Relaxed surfaces of In3GaAs4 (I-42m)

Miller indices refer to the conventional cell with roughly a = 6.1 Å, c = 12.1 Å. A slab's termination, or an adsorbate's site, needn't be the most stable one. Unless it was free, the lattice is the bulk crystal's, which may come from another functional.

A (102) slab with H added as an adsorbate (16 As, 4 Ga, 1 H and 12 In atoms, net moment 1 μB), relaxed in r2SCAN+rVV10 with the first 16 atoms held:
33
Lattice="5.9735 0 0 0 16.8829 0 0 0 20.8674" pbc="T T F"
As 4.504 8.454 5.667
As 4.459 12.806 5.743
As 4.376 16.739 5.724
As 4.671 4.2 5.826
In 3.265 2.099 6.491
In 3.264 6.302 6.503
In 3.267 10.6 6.484
Ga 3.262 14.754 6.559
In 5.833 16.871 7.927
Ga 5.811 4.21 8.002
In 5.801 8.429 7.974
In 5.823 12.674 8.013
As 1.277 2.2 8.165
As 1.272 6.222 8.194
As 1.446 14.78 8.154
As 1.399 10.538 8.296
As 4.389 4.226 10.068
As 4.27 8.564 10.181
As 4.4 16.864 10.201
In 2.832 2.102 10.339
As 4.356 12.517 10.257
In 2.834 6.358 10.383
Ga 2.798 10.601 10.365
In 2.903 14.673 10.37
Ga 0.227 0.176 11.769
In 0.279 4.194 11.874
In 0.307 8.438 11.862
As 1.069 14.834 12.283
In 5.794 12.319 12.524
As 1.487 2 12.644
As 1.759 10.483 12.574
As 1.546 6.291 12.697
H 1.997 15.121 13.443

A (102) slab with H added as an adsorbate (16 As, 4 Ga, 1 H and 12 In atoms, net moment 0.3 μB), relaxed in r2SCAN+rVV10 with the first 16 atoms held:
33
Lattice="5.9735 0 0 0 16.8829 0 0 0 20.8674" pbc="T T F"
As 4.504 8.454 5.667
As 4.459 12.806 5.743
As 4.376 16.739 5.724
As 4.671 4.2 5.826
In 3.265 2.099 6.491
In 3.264 6.302 6.503
In 3.267 10.6 6.484
Ga 3.262 14.754 6.559
In 5.833 16.871 7.927
Ga 5.811 4.21 8.002
In 5.801 8.429 7.974
In 5.823 12.674 8.013
As 1.277 2.2 8.165
As 1.272 6.222 8.194
As 1.446 14.78 8.154
As 1.399 10.538 8.296
As 4.396 4.172 10.066
As 4.255 8.532 10.166
As 4.249 12.588 10.19
As 4.539 16.868 10.235
In 2.801 2.004 10.38
In 2.824 6.291 10.388
Ga 2.811 10.565 10.362
In 2.841 14.863 10.447
In 0.28 8.448 11.844
In 0.292 4.115 11.881
In 0.269 12.676 11.865
Ga 5.84 0.132 12.335
As 1.675 10.561 12.532
As 1.318 14.943 12.551
As 1.515 1.962 12.655
As 1.521 6.299 12.68
H 4.811 0.089 13.507

A (102) slab with H added as an adsorbate (16 As, 4 Ga, 1 H and 12 In atoms, net moment 0.3 μB), relaxed in r2SCAN+rVV10 with the first 16 atoms held:
33
Lattice="5.9735 0 0 0 16.8829 0 0 0 20.8674" pbc="T T F"
As 4.504 8.454 5.667
As 4.459 12.806 5.743
As 4.376 16.739 5.724
As 4.671 4.2 5.826
In 3.265 2.099 6.491
In 3.264 6.302 6.503
In 3.267 10.6 6.484
Ga 3.262 14.754 6.559
In 5.833 16.871 7.927
Ga 5.811 4.21 8.002
In 5.801 8.429 7.974
In 5.823 12.674 8.013
As 1.277 2.2 8.165
As 1.272 6.222 8.194
As 1.446 14.78 8.154
As 1.399 10.538 8.296
As 4.385 4.261 10.06
As 4.366 8.522 10.204
As 4.26 12.527 10.196
As 4.431 16.862 10.203
In 2.842 2.114 10.353
In 2.77 6.407 10.416
Ga 2.824 10.455 10.358
In 2.846 14.752 10.436
Ga 0.279 -0.001 11.782
In 0.283 4.198 11.874
In 0.292 12.629 11.854
In 5.851 8.375 12.436
As 1.616 10.482 12.45
As 1.465 1.951 12.602
As 1.394 14.892 12.629
As 1.548 6.299 12.715
H 4.772 8.56 13.787

A (102) slab with H added as an adsorbate (16 As, 4 Ga, 1 H and 12 In atoms, net moment 1 μB), relaxed in r2SCAN+rVV10 with the first 16 atoms held:
33
Lattice="5.9735 0 0 0 16.8829 0 0 0 20.8674" pbc="T T F"
As 4.504 8.454 5.667
As 4.459 12.806 5.743
As 4.376 16.739 5.724
As 4.671 4.2 5.826
In 3.265 2.099 6.491
In 3.264 6.302 6.503
In 3.267 10.6 6.484
Ga 3.262 14.754 6.559
In 5.833 16.871 7.927
Ga 5.811 4.21 8.002
In 5.801 8.429 7.974
In 5.823 12.674 8.013
As 1.277 2.2 8.165
As 1.272 6.222 8.194
As 1.446 14.78 8.154
As 1.399 10.538 8.296
As 4.091 12.571 10.047
As 4.381 4.232 10.058
As 4.275 8.56 10.179
As 4.464 16.848 10.23
In 2.859 2.078 10.349
In 2.821 6.352 10.394
Ga 2.753 10.524 10.371
In 2.767 14.822 10.476
H 4.905 12.457 11.349
Ga 0.289 0.058 11.855
In 0.28 4.18 11.854
In 0.273 8.458 11.907
As 1.492 2.009 12.618
As 1.827 10.44 12.608
As 1.518 6.302 12.699
As 1.543 15.084 12.762
In 0.394 12.683 12.876

A (102) slab (16 As, 4 Ga and 12 In atoms), relaxed in r2SCAN+rVV10 with the first 16 atoms held:
32
Lattice="5.9735 0 0 0 16.8829 0 0 0 20.8674" pbc="T T F"
As 4.504 8.454 5.667
As 4.459 12.806 5.743
As 4.376 16.739 5.724
As 4.671 4.2 5.826
In 3.265 2.099 6.491
In 3.264 6.302 6.503
In 3.267 10.6 6.484
Ga 3.262 14.754 6.559
In 5.833 16.871 7.927
Ga 5.811 4.21 8.002
In 5.801 8.429 7.974
In 5.823 12.674 8.013
As 1.277 2.2 8.165
As 1.272 6.222 8.194
As 1.446 14.78 8.154
As 1.399 10.538 8.296
As 4.393 4.202 10.068
As 4.255 8.518 10.171
As 4.256 12.541 10.196
As 4.442 16.843 10.216
In 2.847 2.065 10.348
In 2.818 6.309 10.392
Ga 2.821 10.53 10.36
In 2.848 14.757 10.441
Ga 0.287 16.861 11.806
In 0.296 4.12 11.866
In 0.277 8.43 11.857
In 0.271 12.64 11.867
As 1.677 10.539 12.531
As 1.491 1.925 12.616
As 1.386 14.874 12.646
As 1.514 6.274 12.695
